Relaxed structures from a DFT study of CH3CH2I adsorbed on Rh(111)

They can include metastable forms and reference structures, such as a clean host or a free molecule. Learned potentials proposed many of the starting structures, and made any amorphous part.

A slab (C2H5IRh64), relaxed in rev-vdW-DF2 with the first 32 atoms held:
72
Lattice="10.7803 0 0 -5.3901 9.336 0 0 0 25" pbc="T T F"
Rh 0 1.556 6
Rh 2.695 1.556 6
Rh 5.39 1.556 6
Rh 8.085 1.556 6
Rh -1.347 3.89 6
Rh 1.347 3.89 6
Rh 4.043 3.89 6
Rh 6.738 3.89 6
Rh -2.695 6.224 6
Rh 0 6.224 6
Rh 2.695 6.224 6
Rh 5.39 6.224 6
Rh -4.043 8.558 6
Rh -1.348 8.558 6
Rh 1.348 8.558 6
Rh 4.043 8.558 6
Rh 1.347 0.778 8.2
Rh 4.043 0.778 8.2
Rh 6.738 0.778 8.2
Rh 9.433 0.778 8.2
Rh 0 3.112 8.2
Rh 2.695 3.112 8.2
Rh 5.39 3.112 8.2
Rh 8.085 3.112 8.2
Rh -1.347 5.446 8.2
Rh 1.347 5.446 8.2
Rh 4.043 5.446 8.2
Rh 6.738 5.446 8.2
Rh -2.695 7.78 8.2
Rh 0 7.78 8.2
Rh 2.695 7.78 8.2
Rh 5.39 7.78 8.2
Rh 5.385 0.001 10.366
Rh 10.774 0.006 10.378
Rh 1.342 2.333 10.364
Rh 4.035 2.333 10.362
Rh 6.736 2.332 10.361
Rh 9.429 2.334 10.362
Rh -0.005 4.671 10.364
Rh 2.689 4.672 10.364
Rh 5.384 4.676 10.36
Rh 8.079 4.672 10.366
Rh -4.048 7.013 10.371
Rh -1.355 7.005 10.365
Rh 1.343 7.004 10.365
Rh 4.037 7.013 10.373
Rh -2.71 9.332 10.383
Rh 2.702 9.332 10.385
Rh -0.012 1.609 12.545
Rh 2.703 1.574 12.526
Rh 5.381 1.562 12.531
Rh 8.06 1.578 12.529
Rh -1.357 3.898 12.532
Rh 1.339 3.899 12.533
Rh 4.035 3.892 12.529
Rh 6.728 3.892 12.529
Rh -2.692 6.215 12.533
Rh -0.009 6.227 12.533
Rh 2.675 6.216 12.531
Rh 5.381 6.188 12.509
Rh -1.343 8.561 12.533
Rh 1.327 8.559 12.533
Rh -4.018 8.563 12.594
Rh 4 8.564 12.595
I 5.403 8.885 14.834
H 5.014 6.218 15.177
H -3.237 6.454 15.213
C 5.533 6.874 15.893
C 6.966 6.506 16.153
H 7.003 5.502 16.61
H 4.923 7.047 16.788
H -3.316 7.211 16.834

A slab (C2H5IRh64), relaxed in rev-vdW-DF2 with the first 32 atoms held:
72
Lattice="10.7803 0 0 -5.3901 9.336 0 0 0 25" pbc="T T F"
Rh 0 1.556 6
Rh 2.695 1.556 6
Rh 5.39 1.556 6
Rh 8.085 1.556 6
Rh -1.347 3.89 6
Rh 1.347 3.89 6
Rh 4.043 3.89 6
Rh 6.738 3.89 6
Rh -2.695 6.224 6
Rh 0 6.224 6
Rh 2.695 6.224 6
Rh 5.39 6.224 6
Rh -4.043 8.558 6
Rh -1.348 8.558 6
Rh 1.348 8.558 6
Rh 4.043 8.558 6
Rh 1.347 0.778 8.2
Rh 4.043 0.778 8.2
Rh 6.738 0.778 8.2
Rh 9.433 0.778 8.2
Rh 0 3.112 8.2
Rh 2.695 3.112 8.2
Rh 5.39 3.112 8.2
Rh 8.085 3.112 8.2
Rh -1.347 5.446 8.2
Rh 1.347 5.446 8.2
Rh 4.043 5.446 8.2
Rh 6.738 5.446 8.2
Rh -2.695 7.78 8.2
Rh 0 7.78 8.2
Rh 2.695 7.78 8.2
Rh 5.39 7.78 8.2
Rh -0.003 0.004 10.362
Rh 2.691 0.003 10.365
Rh 5.386 0.001 10.366
Rh 8.078 0.001 10.365
Rh -1.351 2.338 10.361
Rh 4.035 2.339 10.366
Rh 6.731 2.336 10.365
Rh 1.343 2.353 10.39
Rh -0.001 4.674 10.376
Rh 2.687 4.674 10.371
Rh 5.382 4.671 10.365
Rh 8.082 4.67 10.36
Rh -4.044 7.005 10.362
Rh -1.339 6.997 10.388
Rh 1.344 7.002 10.372
Rh 4.036 7.004 10.358
Rh -0.015 1.54 12.528
Rh 2.693 1.549 12.534
Rh 5.382 1.561 12.533
Rh 8.075 1.558 12.531
Rh -1.391 3.874 12.517
Rh 4.053 3.887 12.533
Rh 6.726 3.894 12.53
Rh -2.729 6.23 12.53
Rh 2.724 6.247 12.536
Rh 5.381 6.229 12.53
Rh -4.053 8.561 12.532
Rh -1.362 8.575 12.534
Rh 1.342 8.582 12.531
Rh 4.035 8.562 12.53
Rh 1.342 3.853 12.594
Rh -0.044 6.254 12.59
I 0.965 5.256 14.823
H -1.15 3.58 15.186
H -2.208 5.889 15.248
C -0.832 4.353 15.901
C -1.86 5.412 16.181
H -2.742 4.943 16.652
H -0.363 3.907 16.787
H -1.486 6.193 16.858

A slab (C2H5IRh64), relaxed in rev-vdW-DF2 with the first 32 atoms held:
72
Lattice="10.7803 0 0 -5.3901 9.336 0 0 0 25" pbc="T T F"
Rh 0 1.556 6
Rh 2.695 1.556 6
Rh 5.39 1.556 6
Rh 8.085 1.556 6
Rh -1.347 3.89 6
Rh 1.347 3.89 6
Rh 4.043 3.89 6
Rh 6.738 3.89 6
Rh -2.695 6.224 6
Rh 0 6.224 6
Rh 2.695 6.224 6
Rh 5.39 6.224 6
Rh -4.043 8.558 6
Rh -1.348 8.558 6
Rh 1.348 8.558 6
Rh 4.043 8.558 6
Rh 1.347 0.778 8.2
Rh 4.043 0.778 8.2
Rh 6.738 0.778 8.2
Rh 9.433 0.778 8.2
Rh 0 3.112 8.2
Rh 2.695 3.112 8.2
Rh 5.39 3.112 8.2
Rh 8.085 3.112 8.2
Rh -1.347 5.446 8.2
Rh 1.347 5.446 8.2
Rh 4.043 5.446 8.2
Rh 6.738 5.446 8.2
Rh -2.695 7.78 8.2
Rh 0 7.78 8.2
Rh 2.695 7.78 8.2
Rh 5.39 7.78 8.2
Rh 2.691 -0.001 10.374
Rh 5.384 0.002 10.358
Rh 8.084 0.004 10.362
Rh 1.343 2.335 10.366
Rh 4.035 2.335 10.365
Rh 6.735 2.338 10.363
Rh 9.428 2.337 10.365
Rh -2.699 4.687 10.389
Rh -0.008 4.673 10.366
Rh 2.689 4.67 10.365
Rh 5.387 4.673 10.361
Rh -4.043 7.008 10.376
Rh -1.355 7.009 10.369
Rh 1.339 7.006 10.365
Rh 4.04 7.005 10.36
Rh -5.382 9.331 10.389
Rh -0.014 1.573 12.534
Rh 2.69 1.58 12.532
Rh 5.382 1.561 12.53
Rh 8.075 1.559 12.532
Rh -1.349 3.883 12.533
Rh 1.34 3.894 12.533
Rh 4.031 3.892 12.531
Rh 6.722 3.875 12.528
Rh 0.012 6.221 12.532
Rh 2.684 6.229 12.531
Rh 5.346 6.21 12.517
Rh -1.318 8.582 12.536
Rh 1.338 8.564 12.529
Rh 4.009 8.565 12.53
Rh -2.695 6.189 12.589
Rh -4.09 8.585 12.593
I -3.055 7.568 14.821
H 6.832 4.452 15.223
H 5.269 6.453 15.199
C 6.11 6.374 15.904
C 6.582 4.972 16.164
H 5.769 4.399 16.643
H 7.458 4.939 16.828
H 5.938 6.986 16.798

A slab (C2H5IRh64), relaxed in rev-vdW-DF2 with the first 32 atoms held:
72
Lattice="10.7803 0 0 -5.3901 9.336 0 0 0 25" pbc="T T F"
Rh 0 1.556 6
Rh 2.695 1.556 6
Rh 5.39 1.556 6
Rh 8.085 1.556 6
Rh -1.347 3.89 6
Rh 1.347 3.89 6
Rh 4.043 3.89 6
Rh 6.738 3.89 6
Rh -2.695 6.224 6
Rh 0 6.224 6
Rh 2.695 6.224 6
Rh 5.39 6.224 6
Rh -4.043 8.558 6
Rh -1.348 8.558 6
Rh 1.348 8.558 6
Rh 4.043 8.558 6
Rh 1.347 0.778 8.2
Rh 4.043 0.778 8.2
Rh 6.738 0.778 8.2
Rh 9.433 0.778 8.2
Rh 0 3.112 8.2
Rh 2.695 3.112 8.2
Rh 5.39 3.112 8.2
Rh 8.085 3.112 8.2
Rh -1.347 5.446 8.2
Rh 1.347 5.446 8.2
Rh 4.043 5.446 8.2
Rh 6.738 5.446 8.2
Rh -2.695 7.78 8.2
Rh 0 7.78 8.2
Rh 2.695 7.78 8.2
Rh 5.39 7.78 8.2
Rh 2.687 0.001 10.365
Rh 5.387 0.004 10.363
Rh 8.081 0.003 10.365
Rh 10.776 0.001 10.366
Rh 1.341 2.336 10.365
Rh 4.039 2.339 10.361
Rh 9.425 2.339 10.366
Rh 6.734 2.353 10.389
Rh -0.008 4.672 10.365
Rh 2.692 4.671 10.36
Rh 5.39 4.674 10.376
Rh 8.078 4.675 10.369
Rh -1.354 7.004 10.358
Rh 1.346 7.006 10.362
Rh 4.051 6.997 10.389
Rh 6.733 7.001 10.373
Rh 5.375 1.541 12.528
Rh 8.083 1.549 12.533
Rh -0.008 1.561 12.533
Rh 2.683 1.558 12.531
Rh -1.336 3.887 12.532
Rh 1.336 3.895 12.531
Rh 3.998 3.876 12.517
Rh -2.666 6.248 12.536
Rh -0.009 6.23 12.529
Rh 2.662 6.231 12.53
Rh -4.048 8.582 12.532
Rh -1.356 8.562 12.53
Rh 1.337 8.561 12.532
Rh 4.028 8.575 12.534
Rh 6.737 3.855 12.589
Rh 5.342 6.252 12.593
I 6.371 5.231 14.822
H 5.434 2.126 15.223
H 3.899 4.149 15.188
C 4.735 4.058 15.898
C 5.186 2.65 16.163
H 4.361 2.09 16.637
H 6.057 2.606 16.832
H 4.567 4.674 16.79

A slab (C2H5IRh64), relaxed in rev-vdW-DF2 with the first 32 atoms held:
72
Lattice="10.7803 0 0 -5.3901 9.336 0 0 0 25" pbc="T T F"
Rh 0 1.556 6
Rh 2.695 1.556 6
Rh 5.39 1.556 6
Rh 8.085 1.556 6
Rh -1.347 3.89 6
Rh 1.347 3.89 6
Rh 4.043 3.89 6
Rh 6.738 3.89 6
Rh -2.695 6.224 6
Rh 0 6.224 6
Rh 2.695 6.224 6
Rh 5.39 6.224 6
Rh -4.043 8.558 6
Rh -1.348 8.558 6
Rh 1.348 8.558 6
Rh 4.043 8.558 6
Rh 1.347 0.778 8.2
Rh 4.043 0.778 8.2
Rh 6.738 0.778 8.2
Rh 9.433 0.778 8.2
Rh 0 3.112 8.2
Rh 2.695 3.112 8.2
Rh 5.39 3.112 8.2
Rh 8.085 3.112 8.2
Rh -1.347 5.446 8.2
Rh 1.347 5.446 8.2
Rh 4.043 5.446 8.2
Rh 6.738 5.446 8.2
Rh -2.695 7.78 8.2
Rh 0 7.78 8.2
Rh 2.695 7.78 8.2
Rh 5.39 7.78 8.2
Rh 2.689 0.002 10.365
Rh 5.387 0.004 10.361
Rh 8.081 0.019 10.39
Rh 10.772 0.005 10.366
Rh 1.339 2.337 10.365
Rh 4.04 2.336 10.36
Rh 6.737 2.34 10.376
Rh 9.424 2.34 10.372
Rh -0.007 4.67 10.358
Rh 2.694 4.671 10.362
Rh 5.399 4.663 10.388
Rh 8.082 4.668 10.372
Rh -1.355 7.003 10.365
Rh 1.344 7.006 10.362
Rh 4.038 7.005 10.365
Rh 6.733 7.003 10.366
Rh 5.346 1.54 12.517
Rh 0.011 1.553 12.533
Rh 2.683 1.56 12.53
Rh -1.318 3.913 12.536
Rh 1.338 3.895 12.53
Rh 4.009 3.896 12.53
Rh -2.7 6.249 12.531
Rh -0.008 6.228 12.53
Rh 2.684 6.227 12.532
Rh 5.376 6.242 12.534
Rh 1.333 8.542 12.528
Rh -4.051 8.563 12.533
Rh -1.358 8.56 12.531
Rh 4.04 8.552 12.534
Rh 8.079 1.519 12.594
Rh 6.694 3.921 12.589
I 7.699 2.924 14.823
H 5.559 1.278 15.176
H 4.535 3.602 15.246
C 5.887 2.043 15.895
C 4.875 3.116 16.178
H 3.986 2.659 16.646
H 6.348 1.586 16.779
H 5.26 3.889 16.858
